Relaxed surfaces of Sc4Co3B4 (P6/mmm)

Miller indices refer to the conventional cell with roughly a = 6.3 Å, c = 7.6 Å. A slab's termination, or an adsorbate's site, needn't be the most stable one. Unless it was free, the lattice is the bulk crystal's, which may come from another functional.

A (0001) slab (16 B, 12 Co and 16 Sc atoms, net moment 1.8 μB), relaxed in r2SCAN with the first 19 atoms held:
44
Lattice="6.3611 0 0 -3.1805 5.5089 0 0 0 28.5915" pbc="T T F"
Sc 0 0 11.216
Co 2.032 1.173 13.269
Co 4.329 1.173 13.269
Co 0 2.347 13.269
Co 3.181 3.162 13.269
Co -1.148 4.336 13.269
Co 1.148 4.336 13.269
Sc 0 0 15.322
Sc 3.181 0 15.493
Sc -1.59 2.754 15.493
Sc 1.59 2.754 15.493
B 1.57 0.907 17.205
B 4.791 0.907 17.205
B 0 1.813 17.205
B 3.181 1.836 17.205
B 0 3.673 17.205
B 3.181 3.696 17.205
B -1.61 4.602 17.205
B 1.61 4.602 17.205
Sc 0 0 7.641
Sc 3.181 0 7.608
Sc -1.59 2.754 7.608
Sc 1.59 2.754 7.608
B 1.583 0.914 9.328
B 4.778 0.914 9.328
B 0 1.828 9.328
B 3.181 1.836 9.307
B 0 3.673 9.307
B 3.181 3.68 9.328
B -1.597 4.595 9.328
B 1.597 4.595 9.328
Sc 3.181 0 11.048
Sc -1.59 2.754 11.048
Sc 1.59 2.754 11.048
Sc 3.181 0 18.916
Sc -1.59 2.754 18.916
Sc 1.59 2.754 18.916
Sc 0 0 19.138
Co 1.998 1.153 21.063
Co 4.363 1.153 21.063
Co 0 2.307 21.063
Co 3.181 3.202 21.063
Co -1.183 4.356 21.063
Co 1.183 4.356 21.063

A (0001) slab (32 B, 24 Co and 32 Sc atoms, net moment 2.1 μB), relaxed in r2SCAN with the first 36 atoms held:
88
Lattice="6.3611 0 0 0 11.0177 0 0 0 30.6448" pbc="T T F"
Co 2.032 1.173 13.269
Co 4.329 1.173 13.269
Co 0 2.347 13.269
Co 3.181 3.162 13.269
Co 1.148 4.336 13.269
Co 5.213 4.336 13.269
Co 1.148 6.682 13.269
Co 5.213 6.682 13.269
Co 3.181 7.855 13.269
Co 0 8.671 13.269
Co 2.032 9.844 13.269
Co 4.329 9.844 13.269
Sc 0 0 15.322
Sc 3.181 5.509 15.322
Sc 3.181 0 15.493
Sc 1.59 2.754 15.493
Sc 4.771 2.754 15.493
Sc 0 5.509 15.493
Sc 1.59 8.263 15.493
Sc 4.771 8.263 15.493
B 1.57 0.907 17.205
B 4.791 0.907 17.205
B 0 1.813 17.205
B 3.181 1.836 17.205
B 0 3.673 17.205
B 3.181 3.696 17.205
B 1.61 4.602 17.205
B 4.751 4.602 17.205
B 1.61 6.416 17.205
B 4.751 6.416 17.205
B 0 7.345 17.205
B 3.181 7.322 17.205
B 0 9.204 17.205
B 3.181 9.181 17.205
B 1.57 10.111 17.205
B 4.791 10.111 17.205
Sc 0 0 7.624
Sc 3.181 0 7.637
Sc 1.57 2.761 7.674
Sc 4.792 2.761 7.674
Sc 0 5.509 7.728
Sc 1.57 8.256 7.674
Sc 4.792 8.256 7.674
B 1.585 0.913 9.327
B 4.776 0.913 9.327
B 0 1.823 9.335
B 3.181 1.841 9.323
B 0 3.677 9.335
B 3.181 3.69 9.332
B 1.613 4.601 9.338
B 4.748 4.601 9.338
B 1.613 6.416 9.338
B 4.748 6.416 9.338
B 0 7.34 9.335
B 3.181 7.328 9.332
B 0 9.194 9.335
B 3.181 9.177 9.323
B 1.585 10.105 9.327
B 4.776 10.105 9.327
Sc 3.181 0 11.065
Sc 1.596 2.762 11.057
Sc 4.765 2.762 11.057
Sc 0 5.509 11.051
Sc 1.596 8.256 11.057
Sc 4.765 8.256 11.057
Sc 0 0 11.215
Sc 3.181 5.509 11.254
Sc 3.181 0 18.916
Sc 1.585 2.747 18.909
Sc 4.776 2.747 18.909
Sc 0 5.509 18.9
Sc 1.585 8.271 18.909
Sc 4.776 8.271 18.909
Sc 0 0 19.137
Sc 3.181 5.509 19.135
Co 1.996 1.168 21.067
Co 4.365 1.168 21.067
Co 0 2.343 21.089
Co 3.181 3.234 21.105
Co 1.204 4.377 21.109
Co 5.157 4.377 21.109
Co 1.204 6.641 21.109
Co 5.157 6.641 21.109
Co 3.181 7.784 21.105
Co 0 8.675 21.089
Co 1.996 9.85 21.067
Co 4.365 9.85 21.067
Sc 3.181 5.509 22.559

A (10-11) slab (48 B, 36 Co and 48 Sc atoms), relaxed in r2SCAN:
132
Lattice="6.3611 0 0 0 19.2169 0 0 0 26.9361" pbc="T T F"
Sc 1.589 9.31 7.471
Sc 4.772 9.31 7.471
Sc 1.591 18.918 7.471
Sc 4.77 18.918 7.471
B 0 7.569 7.749
B 3.181 7.575 7.714
B 0 17.184 7.714
B 3.181 17.177 7.749
Co 2.011 2.611 7.813
Co 4.351 2.611 7.813
Co 1.17 12.219 7.813
Co 5.191 12.219 7.813
Sc 0 5.06 7.984
Sc 3.181 5.142 7.972
Sc 3.181 14.669 7.984
Sc 0 14.751 7.972
B 1.576 7.016 8.295
B 4.785 7.016 8.295
B 1.604 16.625 8.295
B 4.757 16.625 8.295
Co 0 1.926 8.504
Co 3.181 11.535 8.504
Co 3.181 1.235 9.252
Co 0 10.843 9.252
B 1.58 5.94 9.747
B 4.781 5.94 9.747
B 1.601 15.548 9.747
B 4.76 15.548 9.747
Sc 3.181 7.885 10.018
Sc 0 17.494 10.018
Sc 0 8.07 10.119
Sc 3.181 17.679 10.119
Co 1.187 0.761 10.187
Co 5.174 0.761 10.187
Sc 1.599 3.493 10.203
Sc 4.762 3.493 10.203
Co 1.993 10.37 10.187
Co 4.368 10.37 10.187
Sc 1.582 13.101 10.203
Sc 4.779 13.101 10.203
B 0 5.408 10.48
B 3.181 5.392 10.48
B 0 15 10.48
B 3.181 15.016 10.48
B 0 4.337 11.964
B 3.181 4.321 11.981
B 0 13.929 11.981
B 3.181 13.945 11.964
Co 2.009 9.115 12.086
Co 4.352 9.115 12.086
Co 1.171 18.723 12.086
Co 5.19 18.723 12.086
Sc 1.592 6.286 12.21
Sc 4.769 6.286 12.21
Sc 1.588 15.895 12.21
Sc 4.773 15.895 12.21
Sc 3.181 1.737 12.364
Sc 0 11.345 12.364
Sc 0 1.911 12.485
Sc 3.181 11.519 12.485
B 1.611 3.813 12.726
B 4.75 3.813 12.726
B 1.569 13.421 12.726
B 4.792 13.421 12.726
Co 0 8.282 13.22
Co 3.181 17.891 13.22
Co 3.181 7.91 13.716
Co 0 17.518 13.716
B 1.611 2.77 14.21
B 4.75 2.77 14.21
B 1.569 12.379 14.21
B 4.792 12.379 14.21
Sc 0 4.673 14.451
Sc 3.181 14.281 14.451
Sc 3.181 4.847 14.572
Sc 0 14.455 14.572
Sc 1.592 0.297 14.726
Sc 4.769 0.297 14.726
Sc 1.588 9.905 14.726
Sc 4.773 9.905 14.726
Co 1.171 7.077 14.85
Co 5.19 7.077 14.85
Co 2.009 16.685 14.85
Co 4.352 16.685 14.85
B 0 2.246 14.972
B 3.181 2.262 14.955
B 0 11.871 14.955
B 3.181 11.855 14.972
B 0 1.176 16.456
B 3.181 1.192 16.456
B 0 10.8 16.456
B 3.181 10.784 16.456
Sc 1.599 3.09 16.733
Sc 4.762 3.09 16.733
Co 1.187 5.822 16.75
Co 5.174 5.822 16.75
Sc 1.582 12.699 16.733
Sc 4.779 12.699 16.733
Co 1.993 15.43 16.75
Co 4.368 15.43 16.75
Sc 3.181 8.122 16.817
Sc 0 17.73 16.817
Sc 0 8.306 16.918
Sc 3.181 17.915 16.918
B 1.58 0.644 17.189
B 4.781 0.644 17.189
B 1.601 10.252 17.189
B 4.76 10.252 17.189
Co 3.181 5.348 17.684
Co 0 14.957 17.684
Co 0 4.657 18.432
Co 3.181 14.265 18.432
B 1.604 9.176 18.641
B 4.757 9.176 18.641
B 1.576 18.784 18.641
B 4.785 18.784 18.641
Sc 3.181 1.441 18.964
Sc 0 1.523 18.952
Sc 0 11.05 18.964
Sc 3.181 11.131 18.952
Co 2.011 3.972 19.123
Co 4.351 3.972 19.123
Co 1.17 13.581 19.123
Co 5.191 13.581 19.123
B 0 8.616 19.222
B 3.181 8.623 19.187
B 0 18.231 19.187
B 3.181 18.225 19.222
Sc 1.591 6.882 19.465
Sc 4.77 6.882 19.465
Sc 1.589 16.49 19.465
Sc 4.772 16.49 19.465
